Relaxed structures: Fm-3m TiN(100) on P63/mmc MoSe2(0001)

8 cells of TiN(100) on 7 of MoSe2(0001), with [01-1] along [1-100]; the film is strained by −3.2% and −4.2% in the plane and +1.4% along its normal. The learned potential PET-MAD placed the film on the substrate, for up to three pairs of terminations. DFT then relaxed up to 6 Å on each side of the interface, with the rest of the substrate held and the rest of the film rigid, and the same atoms of each slab alone.

The interface (28 Mo, 48 N, 56 Se and 48 Ti atoms), relaxed in r2SCAN+rVV10:
180
Lattice="0 5.733 0 -11.5849 -2.8665 0 0 0 50.4" pbc="T T F"
Se -9.925 -1.911 6.892
Se -11.58 0.955 6.892
Se -8.27 0.955 6.892
Se -4.96 0.955 6.892
Se -1.65 0.955 6.892
Se -6.615 3.822 6.892
Se -3.305 3.822 6.892
Mo -11.582 -0.956 8.546
Mo -8.272 -0.956 8.546
Mo -4.962 -0.956 8.546
Mo -9.927 1.91 8.546
Mo -6.617 1.91 8.546
Mo -3.307 1.91 8.546
Mo -1.652 4.777 8.546
Se -9.928 -1.912 10.195
Se -11.583 0.954 10.195
Se -8.273 0.954 10.195
Se -4.963 0.954 10.195
Se -1.653 0.954 10.195
Se -6.617 3.821 10.195
Se -3.308 3.821 10.195
Se -8.275 -0.956 13.48
Se -4.965 -0.956 13.48
Se -9.93 1.911 13.48
Se -6.62 1.911 13.48
Se -3.31 1.911 13.48
Se 0 1.911 13.48
Se -1.655 4.777 13.48
Mo -9.93 -1.911 15.139
Mo -8.275 0.955 15.139
Mo -4.965 0.956 15.139
Mo -1.655 0.956 15.139
Mo -6.62 3.822 15.139
Mo -3.31 3.822 15.139
Mo 0 3.822 15.139
Se -8.275 -0.956 16.799
Se -4.965 -0.956 16.799
Se -9.93 1.911 16.799
Se -6.62 1.911 16.799
Se -3.31 1.911 16.799
Se 0 1.911 16.799
Se -1.655 4.777 16.799
Se -9.93 -1.911 20.043
Se -8.275 0.955 20.043
Se -4.965 0.956 20.043
Se -1.655 0.956 20.043
Se -6.62 3.822 20.043
Se -3.31 3.822 20.043
Se 0 3.822 20.043
Mo -8.275 -0.956 21.702
Mo -4.965 -0.956 21.702
Mo -9.93 1.911 21.702
Mo -6.62 1.911 21.702
Mo -3.31 1.911 21.702
Mo 0 1.911 21.702
Mo -1.655 4.777 21.702
Se -9.93 -1.911 23.362
Se -8.275 0.955 23.362
Se -4.965 0.956 23.362
Se -1.655 0.956 23.362
Se -6.62 3.822 23.362
Se -3.31 3.822 23.362
Se 0 3.822 23.362
Se -9.921 1.916 26.547
Se -6.618 1.92 26.547
Se -3.316 1.918 26.547
Se -8.28 -0.957 26.559
Se -4.962 -0.958 26.561
Se -0.009 1.912 26.55
Se -1.646 4.778 26.553
Mo -9.946 -1.916 28.215
Mo -11.569 0.956 28.21
Mo -8.267 0.963 28.212
Mo -4.968 0.964 28.212
Mo -1.668 0.958 28.211
Mo -6.623 3.815 28.219
Mo -3.296 3.816 28.216
Se -8.302 -0.942 29.859
Se -4.949 -0.941 29.857
Se -9.9 1.913 29.875
Se -6.615 1.909 29.881
Se -3.332 1.912 29.878
Se -0.04 1.919 29.867
Se -1.615 4.787 29.864
N -10.898 -2.373 32.696
N -10.899 0.496 32.701
N -8.003 0.498 32.701
N -5.109 0.498 32.702
N -2.212 0.496 32.698
N -8.001 3.358 32.702
N -5.109 3.357 32.703
N -2.214 3.359 32.697
Ti -9.435 -0.939 32.807
Ti -6.553 -0.938 32.827
Ti -9.465 1.926 32.771
Ti -6.557 1.925 32.768
Ti -3.649 1.926 32.769
Ti -0.744 1.927 32.78
Ti -3.673 4.795 32.815
Ti -0.783 4.794 32.787
N -9.451 -0.94 34.831
N -6.556 -0.94 34.837
N -9.453 1.927 34.827
N -6.556 1.927 34.83
N -3.659 1.928 34.828
N -0.763 1.927 34.826
N -3.659 4.793 34.833
N -0.764 4.793 34.827
Ti -10.9 -2.375 34.862
Ti -10.901 0.495 34.862
Ti -8.005 0.499 34.866
Ti -5.106 0.499 34.867
Ti -2.21 0.496 34.862
Ti -8.004 3.355 34.869
Ti -5.107 3.354 34.871
Ti -2.211 3.357 34.864
Ti -9.453 -0.94 36.946
Ti -6.556 -0.94 36.946
Ti -9.452 1.927 36.949
Ti -3.659 1.927 36.95
Ti -0.764 1.927 36.947
Ti -3.658 4.794 36.946
Ti -0.762 4.794 36.946
N -10.9 -2.373 37.011
N -10.9 0.494 37.012
N -8.004 0.494 37.013
N -5.107 0.494 37.014
N -2.211 0.494 37.011
Ti -6.556 1.927 36.951
N -8.004 3.36 37.015
N -5.107 3.36 37.015
N -2.211 3.36 37.012
Ti -10.9 -2.372 39.148
N -9.451 -0.94 39.119
N -6.555 -0.941 39.119
Ti -10.9 0.494 39.148
Ti -8.004 0.494 39.148
Ti -5.108 0.494 39.148
Ti -2.212 0.494 39.148
N -9.451 1.926 39.119
N -6.555 1.926 39.119
N -3.659 1.926 39.119
N -0.763 1.926 39.119
Ti -8.004 3.361 39.148
Ti -5.108 3.361 39.148
Ti -2.212 3.361 39.148
N -3.659 4.792 39.119
N -0.763 4.793 39.119
N -10.901 -2.374 41.273
Ti -9.455 -0.941 41.253
Ti -6.559 -0.941 41.253
N -10.901 0.492 41.273
N -8.005 0.492 41.273
N -5.109 0.492 41.273
N -2.212 0.492 41.273
Ti -9.455 1.926 41.253
Ti -6.559 1.926 41.253
Ti -3.662 1.926 41.253
Ti -0.766 1.926 41.253
N -8.005 3.359 41.273
N -5.109 3.359 41.273
N -2.212 3.359 41.273
Ti -3.662 4.792 41.253
Ti -0.766 4.792 41.253
Ti -10.901 -2.374 43.29
Ti -10.901 0.492 43.29
Ti -8.004 0.492 43.29
Ti -5.108 0.492 43.29
Ti -2.212 0.492 43.29
Ti -8.004 3.359 43.29
Ti -5.108 3.359 43.29
Ti -2.212 3.359 43.29
N -9.452 -0.939 43.516
N -6.556 -0.939 43.516
N -9.452 1.927 43.516
N -6.556 1.927 43.516
N -3.66 1.927 43.516
N -0.763 1.927 43.516
N -3.66 4.794 43.516
N -0.763 4.794 43.516

The strained slab of Fm-3m TiN(100) alone (48 N and 48 Ti atoms), relaxed in r2SCAN+rVV10:
96
Lattice="0 5.733 0 -11.5849 -2.8665 0 0 0 24" pbc="T T F"
N -10.899 -2.374 6.569
N -10.899 0.493 6.569
N -8.002 0.493 6.569
N -5.106 0.493 6.569
N -2.21 0.493 6.569
N -8.002 3.359 6.569
N -5.106 3.359 6.569
N -2.21 3.359 6.569
Ti -9.45 -0.941 6.777
Ti -6.554 -0.941 6.777
Ti -9.45 1.926 6.777
Ti -6.554 1.926 6.777
Ti -3.658 1.926 6.777
Ti -0.762 1.926 6.777
Ti -3.658 4.793 6.777
Ti -0.762 4.793 6.777
Ti -10.899 -2.374 8.824
N -9.45 -0.94 8.77
N -6.554 -0.94 8.77
Ti -10.899 0.493 8.824
Ti -8.002 0.493 8.824
Ti -5.106 0.493 8.824
Ti -2.21 0.493 8.824
N -9.45 1.926 8.77
N -6.554 1.926 8.77
N -3.658 1.926 8.77
N -0.762 1.926 8.77
Ti -8.002 3.359 8.824
Ti -5.106 3.359 8.824
Ti -2.21 3.359 8.824
N -3.658 4.793 8.77
N -0.762 4.793 8.77
Ti -9.45 -0.94 10.875
Ti -6.554 -0.94 10.875
Ti -9.45 1.926 10.875
Ti -6.554 1.926 10.875
Ti -3.658 1.926 10.875
Ti -0.762 1.926 10.875
Ti -3.658 4.793 10.875
Ti -0.762 4.793 10.875
N -10.898 -2.374 10.959
N -10.898 0.493 10.959
N -8.002 0.493 10.959
N -5.106 0.493 10.959
N -2.21 0.493 10.959
N -8.002 3.359 10.959
N -5.106 3.359 10.959
N -2.21 3.359 10.959
Ti -10.899 -2.373 13.087
N -9.45 -0.941 13.058
N -6.553 -0.941 13.058
Ti -10.899 0.494 13.087
Ti -8.002 0.493 13.087
Ti -5.106 0.494 13.087
Ti -2.21 0.493 13.087
N -9.45 1.925 13.058
N -6.553 1.925 13.058
N -3.657 1.925 13.058
N -0.761 1.925 13.058
Ti -8.002 3.36 13.087
Ti -5.106 3.36 13.087
Ti -2.21 3.36 13.087
N -3.657 4.792 13.058
N -0.761 4.792 13.058
N -10.899 -2.375 15.212
Ti -9.453 -0.942 15.192
Ti -6.557 -0.942 15.192
N -10.899 0.492 15.212
N -8.003 0.492 15.212
N -5.107 0.492 15.212
N -2.211 0.492 15.212
Ti -9.453 1.925 15.192
Ti -6.557 1.925 15.192
Ti -3.661 1.925 15.192
Ti -0.764 1.925 15.192
N -8.003 3.358 15.212
N -5.107 3.358 15.212
N -2.211 3.358 15.212
Ti -3.661 4.792 15.192
Ti -0.764 4.791 15.192
Ti -10.899 -2.375 17.23
Ti -10.899 0.492 17.23
Ti -8.003 0.492 17.23
Ti -5.106 0.492 17.23
Ti -2.21 0.492 17.23
Ti -8.003 3.358 17.23
Ti -5.106 3.358 17.23
Ti -2.21 3.358 17.23
N -9.45 -0.94 17.455
N -6.554 -0.94 17.455
N -9.45 1.927 17.455
N -6.554 1.927 17.455
N -3.658 1.927 17.455
N -0.762 1.927 17.455
N -3.658 4.793 17.455
N -0.762 4.793 17.455
